Relaxed structures from a DFT study of an O vacancy near the interface of amorphous SiO2 on amorphous InGaZnO4

They can include metastable forms and reference structures, such as a clean host or a free molecule. Learned potentials proposed many of the starting structures, and made any amorphous part.

A reaction's end (Ga20H2In20O149Si35Zn20, charge +2), relaxed in HSE06:
246
Lattice="11 0 0 0 11 0 0 0 26.3236" pbc="T T T"
Si 9.304 10.098 0.092
O 4.71 10.315 0.09
O 7.614 9.989 0.187
O 9.76 0.562 0.422
O 6.707 1.92 0.394
O 1.563 7.499 0.514
Zn 8.837 2.159 0.555
O 4.638 3.785 0.562
Zn 0.456 5.82 0.552
Ga 6.256 0.183 0.689
O 2.145 2.51 0.705
O 2.066 10.435 0.797
In 5.408 5.816 0.914
O 9.555 6.043 1.009
O 6.687 7.452 1.119
O 10.004 9.062 1.156
Zn 3.01 3.896 1.927
In 8.656 7.606 1.886
Ga 0.915 8.775 1.866
O 9.09 3.233 2.145
In 1.869 1.028 2.16
O 1.075 4.768 2.179
O 6.023 10.861 2.46
Zn 4.562 9.462 2.617
O 4.315 5.46 2.672
Ga 10.706 3.653 2.843
O 2.674 8.512 2.82
O 10.96 7.538 3.09
O 0.708 10.309 3.122
O 6.009 2.917 3.195
O 3.471 10.985 3.319
O 0.504 2.087 3.371
Zn 7.859 2.538 3.403
O 3.16 2.572 3.392
O 8.174 8.607 3.643
Zn 3.652 7.053 3.706
Ga 5.546 4.579 3.793
Zn 0.822 5.958 3.841
Zn 7.4 10.36 3.781
O 7.007 5.69 3.907
In 4.995 1.28 3.952
Ga 2.215 9.886 4.13
O 8.551 0.895 4.198
O 5.112 8.311 4.175
O 10.343 4.596 4.464
In 10.623 0.65 4.618
Zn 6.831 7.492 4.762
In 9.966 8.214 4.784
O 2.408 6.214 4.945
Ga 2.478 2.248 5.08
O 6.171 0.005 5.215
In 8.414 5.021 5.331
O 1.711 0.594 5.394
O 4.764 4.666 5.47
O 7.3 3.256 5.612
O 2.59 9.074 5.699
O 10.465 9.909 5.746
O 8.603 7.017 5.844
Zn 5.051 9.45 5.842
O 4.178 1.951 5.859
O 1.809 3.618 6.149
Ga 3.103 4.965 6.24
O 0.209 7.087 6.157
In 7.9 1.279 6.282
O 10.09 1.9 6.273
Zn 10.835 3.699 6.259
Ga 1.938 7.555 6.488
Ga 5.651 3.575 6.715
O 6.183 8.032 6.789
In 1.946 10.536 7.23
O 9.421 4.842 7.285
O 3.152 6.431 7.404
Ga 4.439 1.061 7.547
O 6.09 1.875 7.521
Ga 10.004 6.677 7.511
O 4.225 10.23 7.469
O 8.036 10.562 7.514
Zn 9.927 9.921 7.605
O 6.489 4.97 7.724
Zn 5.261 6.619 7.799
Ga 7.472 8.81 7.843
O 3.938 3.94 7.912
O 1.677 8.64 8.213
O 2.727 1.291 8.263
Zn 10.373 1.718 8.276
O 9.183 8.17 8.277
O 0.278 0 8.446
O 8.476 2.273 8.374
Ga 7.966 4.091 8.54
Ga 2.42 3.063 8.572
O 0.587 3.278 8.76
O 0.382 6.179 8.803
Ga 6.837 1.439 9.231
O 4.427 7.655 9.338
In 2.291 6.967 9.41
In 4.734 9.682 9.526
O 5.043 0.743 9.62
O 6.782 9.01 9.564
Ga 10.808 4.687 9.686
O 6.637 3.249 9.867
Zn 4.921 4.197 9.897
O 8.963 4.829 9.944
Zn 0.931 9.606 9.931
O 3.184 3.108 10.351
O 7.685 0.65 10.671
O 3.523 5.708 10.707
O 2.924 10.101 10.719
O 6.293 5.83 10.796
In 8.317 9.627 10.784
O 10.295 10.197 10.838
In 3.226 1.129 10.919
Ga 4.92 6.938 11.007
O 1.423 7.99 11.126
O 9.818 2.387 11.427
O 0.567 4.919 11.363
Ga 8.02 5.681 11.36
In 7.778 2.583 11.559
Zn 2.448 4.34 11.674
Ga 10.593 0.769 11.753
O 9.041 7.136 11.753
O 1.32 1.363 11.921
O 4.774 8.438 12.064
In 0.171 6.865 12.367
O 5.941 2.453 12.513
Zn 10.495 3.777 12.634
O 8.022 4.363 12.667
In 2.72 8.953 12.67
O 7.612 9.424 12.724
O 3.696 1.137 13.009
O 9.954 0.014 13.41
H 4.49 6.081 13.531
O 2.163 7.025 13.547
Zn 8.562 7.901 13.524
Ga 5.802 9.154 13.483
Si 5.187 1.461 13.576
O 2.622 4.348 13.586
O 5.985 0.035 13.655
Zn 7.95 0.142 13.699
O 10.418 5.439 13.721
O 10.463 8.371 13.713
O 1.391 10.204 13.836
In 1.805 1.464 13.97
Si 3.116 5.801 13.993
O 10.943 2.586 14.149
O 8.276 2.001 14.231
Si 10.836 9.857 14.182
In 6.777 3.607 14.318
O 6.721 7.829 14.476
O 4.105 9.245 14.475
O 5.291 2.295 14.924
Si 9.622 2.45 15.06
O 6.281 5.298 15.237
Si 9.839 5.401 15.209
O 8.667 6.53 15.361
O 9.142 3.956 15.527
Si 7.028 6.652 15.556
O 3.35 5.947 15.744
O 10.361 9.987 15.733
O 2.178 1.765 15.891
H 3.599 6.891 15.992
Si 4.131 9.592 16.067
O 0.051 5.646 16.215
O 9.889 1.498 16.322
O 5.461 10.424 16.405
O 2.834 10.337 16.638
O 7.951 10.796 16.557
Si 9.559 10.965 16.738
O 4.285 8.153 16.84
O 4.365 3.72 17.021
O 6.69 7.12 17.063
Si 2.511 0.864 17.155
Si 3.553 5.058 17.233
Si 6.554 0.175 17.313
O 6.315 1.776 17.397
O 2.047 4.87 17.733
Si 0.533 5.482 17.73
Si 4.954 2.498 17.927
Si 5.323 7.389 17.875
O 3.806 1.378 17.993
O 4.445 6.051 18.13
O 1.308 0.853 18.219
O 9.992 10.675 18.25
O 0.556 6.98 18.324
O 10.535 4.515 18.535
O 6.514 10.612 18.823
Si 10.981 0.657 19.092
O 5.76 8.142 19.219
O 10.131 2.015 19.291
O 5.316 3.118 19.375
O 2.587 8.1 19.605
Si 10.337 3.521 19.799
Si 1.141 7.385 19.765
Si 5.869 9.626 19.917
O 4.329 9.941 20.304
O 3.13 4.045 20.449
O 0.362 0.031 20.512
O 0.166 8.407 20.536
O 1.328 6.023 20.593
O 0.666 3.507 20.698
Si 4.708 3.841 20.675
O 9.083 4.027 20.695
O 5.316 5.329 20.883
Si 3.339 8.8 20.869
Si 1.772 4.574 21.12
O 6.692 9.721 21.283
Si 0.641 9.713 21.385
O 4.086 7.626 21.702
O 2.208 9.53 21.755
O 4.962 2.959 21.994
Si 5.039 6.38 22.081
Si 8.805 3.938 22.285
O 6.484 6.958 22.45
O 7.523 3.016 22.563
O 1.914 4.716 22.709
O 8.914 8.032 22.829
O 10.845 9.818 22.759
Si 6.752 10.347 22.795
O 6.068 0.808 22.877
Si 6.093 2.404 23
O 10.151 3.41 22.997
O 8.546 5.401 22.971
O 8.336 10.592 23.068
Si 7.881 6.866 23.21
O 4.371 5.544 23.322
Si 9.433 9.466 23.406
Si 2.927 5.05 23.905
O 6.098 9.371 23.876
O 5.736 2.872 24.512
Si 10.56 3.454 24.564
O 2.389 6.332 24.746
O 0.72 2.363 24.815
O 2.968 3.682 24.782
O 7.624 6.909 24.82
O 9.657 9.417 24.993
O 2.96 0.913 25.113
O 2.829 9.083 25.07
O 10.889 4.943 25.16
O 9.124 3.199 25.311
Si 2.228 2.362 25.411
In 6.233 8.43 25.636
In 8.708 5.273 25.663
Si 2.767 7.579 25.71
Si 3.126 10.474 25.887
Si 5.93 3.231 26.073
O 4.322 7.301 26.195
O 6.859 4.566 26.287

A reaction's end (Ga20H2In20O149Si35Zn20, charge +2), relaxed in HSE06:
246
Lattice="11 0 0 0 11 0 0 0 26.3236" pbc="T T T"
O 4.715 10.335 0.048
Si 9.304 10.101 0.064
O 7.611 10.003 0.156
O 9.769 0.565 0.386
O 6.708 1.931 0.432
Zn 8.846 2.156 0.515
Zn 0.449 5.836 0.519
O 1.546 7.521 0.505
O 4.627 3.797 0.575
Ga 6.251 0.185 0.687
O 2.132 2.526 0.694
O 2.083 10.452 0.803
In 5.383 5.838 0.911
O 9.551 6.071 0.981
O 6.661 7.476 1.096
O 9.988 9.074 1.145
Zn 3.003 3.899 1.931
In 8.628 7.615 1.858
Ga 0.897 8.781 1.865
O 9.086 3.28 2.069
In 1.88 1.044 2.154
O 1.075 4.79 2.151
O 6.006 10.847 2.455
Zn 4.554 9.46 2.638
O 4.299 5.475 2.672
Ga 10.696 3.677 2.796
O 2.66 8.517 2.823
O 10.943 7.561 3.088
O 0.688 10.304 3.131
O 5.975 2.922 3.187
O 0.471 2.093 3.31
Zn 7.832 2.583 3.292
O 3.467 10.982 3.343
O 3.14 2.548 3.382
O 8.131 8.595 3.616
Zn 3.636 7.055 3.713
Ga 5.539 4.59 3.789
Zn 0.814 5.976 3.805
Zn 7.424 10.376 3.75
O 6.992 5.716 3.888
In 4.994 1.279 3.982
O 8.517 0.964 4.106
Ga 2.203 9.89 4.131
O 5.085 8.32 4.207
O 10.304 4.646 4.395
In 10.584 0.671 4.56
Zn 6.811 7.504 4.763
In 9.927 8.248 4.76
O 2.373 6.236 4.949
Ga 2.447 2.213 5.074
O 6.224 0.003 5.218
In 8.388 5.035 5.319
O 1.628 0.574 5.408
O 4.75 4.658 5.447
O 7.282 3.294 5.594
O 2.546 9.099 5.714
O 10.029 10.023 5.7
O 4.103 1.827 5.872
O 8.599 7.021 5.858
Zn 5.065 9.473 5.856
O 1.745 3.64 6.006
Zn 10.813 3.739 6.15
In 7.902 1.317 6.201
O 10.078 1.94 6.201
Ga 3.072 4.94 6.224
O 0.182 7.226 6.165
Ga 1.942 7.555 6.473
Ga 5.633 3.622 6.752
O 6.182 8.056 6.813
O 9.457 4.855 7.264
In 2.006 10.565 7.263
O 3.122 6.435 7.399
O 6.109 1.92 7.48
Ga 9.955 6.734 7.47
O 4.225 10.223 7.484
Ga 4.49 1.058 7.616
Zn 9.866 10.021 7.612
O 3.869 3.933 7.738
O 6.53 4.998 7.703
O 7.853 10.718 7.737
Zn 5.262 6.58 7.809
Ga 7.423 8.857 7.895
Zn 10.479 1.795 8.194
O 8.573 2.264 8.314
O 9.16 8.265 8.259
O 1.707 8.678 8.253
O 0.282 0.036 8.386
O 2.782 1.297 8.416
Ga 7.967 4.045 8.496
Ga 2.535 3.106 8.653
O 0.694 3.323 8.814
O 0.328 6.255 8.783
Ga 7.038 1.197 9.063
In 2.267 6.982 9.4
O 4.471 7.581 9.358
O 5.164 0.674 9.572
Ga 10.786 4.737 9.619
O 6.795 8.9 9.64
In 4.759 9.625 9.555
O 6.779 3.117 9.802
O 8.934 4.856 9.894
Zn 0.968 9.585 9.935
O 3.354 3.126 10.425
O 7.779 0.522 10.642
Zn 5.215 3.811 10.661
O 2.968 10.064 10.72
O 3.311 5.819 10.821
In 8.41 9.494 10.785
O 10.368 10.174 10.85
In 3.209 1.084 10.884
Ga 4.832 6.843 11.041
O 6.16 5.614 11.071
O 1.402 7.991 11.165
O 0.457 4.941 11.347
Ga 7.993 5.651 11.314
O 9.896 2.332 11.398
In 7.879 2.441 11.441
Zn 2.322 4.351 11.579
O 8.945 7.157 11.701
Ga 10.694 0.733 11.791
O 1.379 1.435 11.948
O 4.766 8.367 12.094
O 5.936 2.566 12.314
In 0.177 6.862 12.398
Zn 10.356 3.82 12.588
O 8.133 4.284 12.591
In 2.72 8.834 12.726
O 7.578 9.415 12.711
O 3.725 1.294 12.974
H 4.371 5.748 13.337
O 9.998 10.994 13.413
O 6.004 0.145 13.507
Si 5.234 1.578 13.453
O 2.453 4.156 13.518
Zn 8.523 7.906 13.497
Ga 5.777 9.221 13.45
Zn 7.993 0.097 13.627
O 2.129 6.843 13.576
O 10.294 5.487 13.724
O 10.388 8.334 13.726
O 1.408 10.047 13.78
In 1.956 2.024 13.926
Si 3.055 5.591 14.021
O 10.922 2.695 14.134
O 8.318 1.941 14.156
In 6.983 3.625 14.232
Si 10.876 9.813 14.171
O 6.738 7.902 14.523
O 4.152 9.262 14.47
O 5.402 2.476 14.77
Si 9.626 2.42 15.026
O 6.258 5.376 15.175
Si 9.784 5.376 15.225
H 5.283 5.35 15.307
O 9.015 3.925 15.46
O 8.597 6.471 15.473
O 3.539 5.576 15.591
Si 7.019 6.789 15.635
O 10.38 9.963 15.72
O 2.243 1.967 15.888
Si 4.145 9.698 16.049
O 0.007 5.548 16.211
O 9.903 1.489 16.287
O 5.471 10.602 16.251
O 2.83 10.486 16.514
O 7.972 10.791 16.555
Si 9.583 10.948 16.717
O 4.326 8.416 17.003
Si 2.533 0.983 17.103
O 4.502 3.767 17.136
O 6.589 7.106 17.12
Si 3.552 5.057 17.151
Si 6.559 0.194 17.274
O 6.361 1.798 17.428
O 2.048 4.822 17.664
Si 0.55 5.44 17.718
Si 5.213 7.456 17.934
O 3.827 1.415 17.994
Si 5.007 2.505 18.007
O 1.304 0.948 18.142
O 4.322 6.126 18.088
O 10.031 10.679 18.225
O 0.579 6.953 18.278
O 10.542 4.499 18.543
O 6.442 10.54 18.741
Si 0.016 0.677 19.053
O 10.129 2.004 19.298
O 5.747 8.09 19.314
O 5.363 3.037 19.488
O 2.59 8.104 19.597
Si 1.149 7.374 19.725
Si 10.33 3.51 19.808
Si 5.848 9.614 19.917
O 4.316 9.942 20.329
O 0.441 0.021 20.446
O 3.118 4 20.433
O 1.337 6.007 20.546
O 0.163 8.394 20.49
O 0.651 3.504 20.717
Si 4.689 3.816 20.72
O 9.062 4.018 20.682
O 5.279 5.315 20.895
Si 3.326 8.792 20.877
Si 1.774 4.567 21.104
Si 0.636 9.703 21.341
O 6.705 9.784 21.256
O 4.06 7.616 21.715
O 2.185 9.499 21.766
O 4.905 2.981 22.076
Si 5.028 6.381 22.084
Si 8.781 3.944 22.273
O 6.48 6.965 22.416
O 7.489 3.037 22.558
O 1.933 4.744 22.688
O 10.803 9.846 22.689
O 8.898 8.045 22.813
Si 6.736 10.366 22.786
O 6.05 0.823 22.895
Si 6.073 2.417 23.032
O 10.131 3.414 22.977
O 8.537 5.413 22.952
O 8.314 10.607 23.088
Si 7.867 6.875 23.192
O 4.381 5.566 23.35
Si 9.419 9.479 23.385
O 6.073 9.361 23.835
Si 2.925 5.07 23.902
Si 10.544 3.468 24.542
O 5.746 2.873 24.55
O 2.368 6.35 24.738
O 0.707 2.382 24.8
O 2.956 3.702 24.779
O 7.601 6.913 24.801
O 9.676 9.419 24.969
O 2.943 0.931 25.102
O 10.87 4.956 25.136
O 2.812 9.104 25.061
O 9.102 3.212 25.281
Si 2.214 2.381 25.401
In 6.207 8.447 25.61
In 8.688 5.282 25.652
Si 2.748 7.6 25.699
Si 3.123 10.494 25.875
Si 5.929 3.24 26.108
O 4.301 7.319 26.185
O 6.854 4.579 26.32
